Relaxed structures from a DFT study of a Si dangling bond (backed by two N and one O) near the interface of Si2N2O on Si(001)

They can include metastable forms and reference structures, such as a clean host or a free molecule. Learned potentials proposed many of the starting structures, and made any amorphous part.

A reaction's end (FH9N50O25Si161), relaxed in HSE06:
246
Lattice="11.5491 0 0 0 11.5491 0 -0.0578 0.2343 28.0609" pbc="T T T"
O 7.351 7.488 0.098
N 11.305 0.279 0.186
N 3.505 3.343 0.371
Si 9.503 3.918 0.723
Si 6.537 11.505 0.677
Si 1.341 0.365 0.949
Si 5.104 3.703 0.943
Si 5.889 7.638 0.858
Si 1.382 7.782 0.893
Si 9.688 0.123 0.99
Si 10.491 7.818 1
Si 2.078 4.046 1.139
Si 5.812 1.816 2.127
Si 9.63 5.879 2.085
Si 5.955 9.655 2.095
Si 1.877 9.823 2.069
Si 5.587 5.722 2.193
Si 9.517 2.078 2.264
Si 9.759 9.689 2.253
Si 1.667 2.128 2.429
Si 1.924 6.003 2.365
Si 7.648 5.822 3.449
Si 3.891 9.768 3.385
Si 3.804 1.925 3.495
Si 7.621 2.002 3.608
Si 11.476 5.783 3.601
Si 7.783 9.625 3.566
Si 0.08 9.749 3.638
Si 3.826 5.939 3.693
Si 11.351 2.055 3.754
Si 3.825 0.052 4.893
Si 3.832 3.891 4.872
Si 7.668 3.951 4.906
Si 7.68 7.712 4.913
Si 11.525 7.766 4.927
Si 3.863 7.906 4.918
Si 7.696 11.585 4.913
Si 11.508 0.085 5.02
Si 11.473 3.959 5.058
Si 1.923 0.077 6.301
Si 5.756 0.068 6.259
Si 9.574 0.053 6.339
Si 1.927 3.9 6.274
Si 5.739 3.946 6.255
Si 9.538 3.945 6.344
Si 1.921 7.79 6.274
Si 5.766 7.808 6.301
Si 9.597 7.752 6.304
Si 5.76 2.016 7.611
Si 1.937 5.832 7.614
Si 5.731 5.849 7.641
Si 1.921 2.002 7.655
Si 9.577 2.001 7.669
Si 9.581 5.846 7.697
Si 1.896 9.703 7.658
Si 5.76 9.729 7.665
Si 9.574 9.68 7.686
Si 3.846 2.026 8.995
Si 7.654 2.011 9.016
Si 11.527 2.004 8.997
Si 0.008 5.803 8.983
Si 3.819 5.821 9.017
Si 7.644 5.836 9.033
Si 3.827 9.718 9.02
Si 11.527 9.693 9.021
Si 7.655 9.725 9.055
Si 0.003 7.724 10.321
Si 3.823 7.758 10.332
Si -0.019 0.096 10.362
Si 3.835 0.129 10.365
Si 7.657 0.121 10.408
Si -0.007 3.901 10.398
Si 3.815 3.907 10.418
Si 7.658 3.904 10.415
Si 7.641 7.768 10.36
Si 9.612 7.728 11.634
Si 9.612 0.106 11.725
Si 1.911 0.164 11.72
Si 5.717 7.728 11.708
Si 1.915 7.758 11.693
Si 5.725 0.129 11.772
Si 1.892 3.897 11.815
Si 5.731 3.882 11.793
Si 9.61 3.893 11.762
Si 9.625 9.654 12.944
Si 1.906 9.742 12.95
Si 5.694 9.678 12.986
Si 5.744 5.818 13.112
Si 1.921 5.871 13.113
Si 9.573 5.859 13.056
Si 9.655 1.979 13.175
Si 1.887 1.994 13.259
Si 5.718 2.009 13.254
Si 7.669 9.542 14.201
Si 3.772 9.693 14.337
Si 0 9.823 14.274
Si 11.491 5.988 14.386
Si 7.732 1.938 14.524
Si 3.85 5.798 14.506
Si 7.674 5.779 14.463
Si 3.787 1.98 14.705
Si 11.514 2.034 14.687
Si 7.659 11.364 15.59
Si 3.775 7.799 15.718
Si 7.6 7.751 15.727
Si -0.023 7.995 15.661
Si -0.004 4.184 15.843
Si 7.815 3.891 15.894
Si 3.795 11.434 15.907
Si 11.437 11.487 15.937
Si 3.806 3.997 16.078
Si 9.555 8.223 16.906
Si 5.846 10.681 16.891
Si 1.85 7.857 17.076
Si 5.653 8.167 17.056
Si 5.897 3.658 17.224
Si 9.366 11.115 17.162
Si 9.729 4.424 17.307
Si 1.796 4.632 17.318
Si 1.827 11.094 17.255
O 9.289 0.996 18.005
N 1.683 6.292 18.017
N 1.903 9.436 17.972
N 9.108 9.588 18.046
N 6.088 2.183 18.256
H 10.047 3.352 18.27
O 5.329 7.245 18.416
O 1.497 3.487 18.476
Si 9.773 6.583 18.457
N 1.938 0.648 18.599
N 6.31 4.676 18.619
Si 6.159 0.487 18.721
N 8.267 7.158 19.085
Si 1.731 2.195 19.415
Si 5.505 5.961 19.415
Si 8.849 1.449 19.485
Si 6.644 3.248 19.501
Si 8.311 8.85 19.473
N 11.024 7.034 19.639
N 4.864 11.204 19.597
Si 3.32 0.33 19.7
Si 1.118 6.542 19.671
Si 1.664 9.44 19.676
N 7.495 0.474 19.874
H 7.907 6.677 19.903
O 6.828 9.389 19.923
N 3.373 2.037 19.958
N 8.245 3.007 19.961
N 4.111 5.116 19.985
O 0.091 9.638 20.031
N 2.116 7.89 20.319
O 10.121 1.158 20.443
N 2.535 10.612 20.594
Si 4.119 3.399 20.651
Si 10.854 8.388 20.719
Si 5.522 10.005 20.742
O 5.709 3.105 20.837
N 1.343 5.299 20.772
O 6.271 6.458 20.821
N 0.805 2.48 20.928
N 9.238 8.789 20.938
Si 3.001 5.456 21.227
N 4.742 8.577 21.418
Si 7.492 0.329 21.589
Si 10.846 2.055 21.586
Si 8.436 3.252 21.675
O 10.045 3.481 21.781
Si 1.34 3.889 21.779
Si 3.092 8.11 21.776
N 3.057 3.863 21.864
N 6.025 11.127 21.988
H 7.697 4.425 22.121
Si 5.915 7.437 22.097
O -0.03 8.174 22.187
Si 2.419 10.758 22.268
N 8.708 10.97 22.34
N 8.039 1.76 22.482
N 3.08 6.565 22.494
Si 8.691 9.287 22.48
N 7.176 8.463 22.736
O 3.61 11.695 22.74
O 1.073 11.426 22.809
N 2.58 9.226 22.943
Si 5.131 0.306 23.225
N 10.75 1.409 23.207
Si 9.136 0.71 23.403
N 5.16 2.016 23.389
H 6.032 2.523 23.404
N 0.801 4.255 23.43
N 5.391 6.376 23.462
H 6.786 8.805 23.614
Si 11.109 8.078 23.752
Si 0.805 1.064 23.88
O 7.954 6.051 23.874
N 9.743 9.133 23.918
N 2.185 2.115 23.962
Si 3.781 5.953 23.974
N 10.537 6.506 23.96
Si 3.858 2.587 24.295
N 3.491 4.295 24.425
Si 11.318 5.099 24.422
Si 6.532 5.97 24.616
Si 2.239 9.332 24.607
Si 1.883 3.674 24.667
Si 9.213 5.945 24.838
N 0.901 8.221 24.843
H 1.907 10.71 24.817
N 5.41 11.353 24.826
N 8.522 11.575 24.904
N 9.877 4.358 25.026
H 5.205 10.414 25.139
O 6.548 4.481 25.25
Si 9.201 10.042 25.281
O 0.553 0.682 25.44
N 3.211 6.747 25.397
O 3.535 9.228 25.653
O 6.437 7.119 25.77
N 0.683 5.52 25.863
Si 1.525 6.973 25.868
N 4.113 2.064 25.972
Si 5.425 0.984 26.066
N 6.866 1.962 26.142
O 8.072 9.193 26.098
O 8.911 6.689 26.25
N 9.797 1.742 26.32
N 1.635 3.237 26.34
O 10.38 10.498 26.312
Si 8.261 0.988 26.368
Si 9.766 3.434 26.452
Si 10.974 0.471 26.553
Si 6.883 3.625 26.61
Si 7.697 7.712 26.602
Si 3.57 7.913 26.626
F 1.687 10.355 27.097
H 2.204 11.152 27.058
Si 2.949 2.461 27.154
Si 0.799 4.422 27.254
N 8.378 3.882 27.373
N 2.019 7.629 27.39
O 5.441 11.681 27.466
O 5.793 4.215 27.604
N 10.792 3.987 27.7
O 4.719 8.017 27.723
H 10.013 8.183 27.655
O 2.401 1.032 27.822
N 8.134 0.309 28.01

A reaction's end (FH9N50O25Si161), relaxed in HSE06:
246
Lattice="11.5491 0 0 0 11.5491 0 -0.0578 0.2343 28.0609" pbc="T T T"
O 7.373 7.48 0.096
N 11.305 0.248 0.171
H 3.417 9.754 0.217
N 3.502 3.332 0.371
Si 9.502 3.91 0.728
Si 6.542 11.489 0.674
Si 1.357 0.353 0.895
Si 5.099 3.684 0.945
Si 5.915 7.579 0.872
Si 1.376 7.774 0.905
Si 9.689 0.104 0.982
Si 10.486 7.805 1.006
Si 2.075 4.022 1.142
Si 5.813 1.796 2.125
Si 9.636 5.864 2.094
Si 5.941 9.627 2.075
Si 1.858 9.82 2.062
Si 5.61 5.684 2.219
Si 9.518 2.061 2.257
Si 9.747 9.676 2.252
Si 1.666 2.094 2.419
Si 1.932 5.985 2.362
Si 3.881 9.755 3.375
Si 3.8 1.911 3.49
Si 7.663 5.799 3.469
Si 7.623 1.985 3.604
Si 11.486 5.775 3.603
Si 7.766 9.608 3.556
Si 0.068 9.744 3.635
Si 11.352 2.042 3.748
Si 3.831 5.927 3.695
Si 3.832 3.877 4.87
Si 7.677 3.927 4.915
Si 7.678 7.701 4.915
Si 11.525 7.76 4.926
Si 3.859 7.897 4.916
Si 3.823 11.587 4.888
Si 7.691 11.568 4.907
Si 11.503 0.077 5.02
Si 11.477 3.946 5.053
Si 1.921 0.067 6.298
Si 5.752 0.056 6.256
Si 1.929 3.889 6.273
Si 5.74 3.934 6.253
Si 9.546 3.931 6.348
Si 9.597 7.745 6.303
Si 1.919 7.782 6.274
Si 5.763 7.8 6.299
Si 9.569 11.59 6.337
Si 5.758 2.005 7.609
Si 1.936 5.823 7.612
Si 5.73 5.84 7.638
Si 1.92 1.992 7.653
Si 9.578 1.988 7.671
Si 9.581 5.837 7.695
Si 1.895 9.695 7.657
Si 5.759 9.721 7.664
Si 9.573 9.672 7.687
Si 3.845 2.019 8.994
Si 7.653 2.004 9.015
Si 11.528 1.994 8.997
Si 0.008 5.797 8.982
Si 3.819 5.814 9.014
Si 7.644 5.83 9.03
Si 3.826 9.712 9.02
Si 11.527 9.687 9.021
Si 7.654 9.718 9.055
Si 0.003 7.718 10.321
Si 3.822 7.752 10.33
Si -0.019 0.089 10.364
Si 3.835 0.123 10.365
Si 7.657 0.115 10.407
Si -0.008 3.895 10.396
Si 3.815 3.901 10.416
Si 7.658 3.899 10.414
Si 7.641 7.762 10.359
Si 9.612 7.724 11.633
Si 9.612 0.102 11.725
Si 1.912 0.16 11.721
Si 5.716 7.724 11.706
Si 1.915 7.755 11.692
Si 5.725 0.126 11.772
Si 1.892 3.894 11.813
Si 5.731 3.879 11.791
Si 9.61 3.89 11.761
Si 9.625 9.651 12.943
Si 1.906 9.738 12.95
Si 5.693 9.674 12.984
Si 5.745 5.815 13.111
Si 1.92 5.868 13.112
Si 9.573 5.857 13.056
Si 9.655 1.978 13.175
Si 1.887 1.992 13.258
Si 5.718 2.008 13.253
Si 7.667 9.54 14.198
Si 3.772 9.694 14.337
Si 0 9.823 14.275
Si 11.492 5.989 14.386
Si 7.732 1.938 14.523
Si 3.85 5.799 14.505
Si 7.674 5.778 14.463
Si 3.787 1.982 14.704
Si 11.515 2.035 14.687
Si 7.658 11.363 15.586
Si 3.777 7.801 15.717
Si 7.6 7.751 15.727
Si -0.021 7.996 15.663
Si -0.001 4.186 15.844
Si 7.816 3.891 15.895
Si 3.795 11.437 15.905
Si 11.438 11.489 15.938
Si 3.806 4 16.077
Si 9.556 8.225 16.905
Si 5.846 10.685 16.889
Si 1.853 7.864 17.078
Si 5.654 8.172 17.055
Si 5.895 3.663 17.222
Si 9.364 11.117 17.158
Si 9.73 4.426 17.307
Si 1.798 4.639 17.32
Si 1.829 11.101 17.257
O 9.281 1.003 17.992
N 1.687 6.3 18.02
N 1.908 9.443 17.974
N 9.11 9.59 18.044
N 6.085 2.19 18.255
H 10.052 3.355 18.27
O 5.332 7.256 18.419
O 1.501 3.495 18.478
Si 9.774 6.586 18.457
N 1.94 0.653 18.604
N 6.307 4.684 18.617
Si 6.158 0.493 18.719
N 8.269 7.159 19.087
Si 1.735 2.203 19.416
Si 5.506 5.97 19.415
Si 8.848 1.457 19.474
Si 6.641 3.256 19.499
Si 8.314 8.852 19.471
N 11.026 7.045 19.636
N 4.864 11.209 19.597
Si 3.321 0.337 19.706
Si 1.118 6.553 19.672
Si 1.663 9.451 19.677
N 7.497 0.48 19.868
H 7.913 6.68 19.907
O 6.832 9.393 19.918
N 3.376 2.045 19.959
N 8.243 3.014 19.955
N 4.109 5.129 19.983
O 0.089 9.649 20.025
N 2.116 7.904 20.326
O 10.126 1.169 20.423
Si 4.119 3.411 20.649
N 2.53 10.62 20.603
Si 10.857 8.398 20.716
Si 5.528 10.011 20.737
O 5.709 3.119 20.836
N 1.339 5.313 20.777
O 6.271 6.463 20.824
N 0.81 2.49 20.928
N 9.241 8.792 20.937
Si 2.998 5.469 21.225
N 4.746 8.585 21.413
Si 7.5 0.333 21.583
Si 10.847 2.06 21.573
Si 8.439 3.258 21.669
O 10.049 3.488 21.769
Si 1.337 3.902 21.783
Si 3.1 8.123 21.776
N 3.053 3.877 21.858
N 6.036 11.127 21.983
H 7.7 4.43 22.117
Si 5.917 7.445 22.098
O -0.013 8.193 22.181
Si 2.425 10.777 22.277
N 8.715 10.975 22.336
N 8.045 1.765 22.473
N 3.079 6.578 22.497
Si 8.696 9.292 22.478
N 7.178 8.471 22.735
O 3.623 11.716 22.716
O 1.077 11.405 22.849
N 2.618 9.248 22.963
Si 5.142 0.31 23.216
N 10.756 1.409 23.183
Si 9.144 0.718 23.396
N 5.179 2.018 23.38
H 6.052 2.522 23.404
N 0.812 4.275 23.444
N 5.386 6.395 23.469
H 6.787 8.817 23.611
Si 11.121 8.086 23.743
Si 0.81 1.077 23.886
N 2.201 2.116 23.939
O 7.955 6.059 23.859
N 9.752 9.137 23.912
Si 3.781 5.941 23.97
N 10.548 6.514 23.951
Si 3.874 2.582 24.284
N 3.512 4.285 24.401
Si 11.322 5.11 24.443
Si 1.905 3.663 24.646
Si 6.539 5.995 24.615
Si 2.331 9.233 24.622
Si 9.216 5.955 24.821
N 0.928 8.224 24.831
N 5.417 11.36 24.818
N 8.53 11.583 24.901
N 9.871 4.365 25.019
H 5.236 10.417 25.133
F 2.02 10.709 25.072
O 6.549 4.512 25.262
Si 9.227 10.057 25.274
N 3.177 6.691 25.413
O 0.492 0.865 25.453
O 3.642 9.119 25.631
O 6.459 7.164 25.75
N 0.617 5.564 25.913
Si 1.502 6.978 25.888
N 4.116 2.075 25.961
Si 5.423 0.998 26.055
N 6.861 1.98 26.136
O 8.116 9.211 26.121
O 8.922 6.698 26.234
N 9.755 1.763 26.348
N 1.656 3.288 26.322
O 10.438 10.522 26.262
Si 8.242 0.992 26.368
Si 10.953 0.52 26.547
Si 9.75 3.453 26.453
Si 6.878 3.642 26.614
Si 7.721 7.728 26.6
Si 3.594 7.834 26.642
Si 2.938 2.453 27.141
Si 0.791 4.428 27.259
N 8.369 3.913 27.379
N 2.011 7.692 27.381
O 5.463 11.694 27.451
O 5.783 4.219 27.608
N 10.789 3.971 27.704
O 4.733 7.829 27.742
H 10.022 8.171 27.656
O 2.371 1.05 27.791
H 3.735 10.434 27.814
N 8.132 0.291 28.003
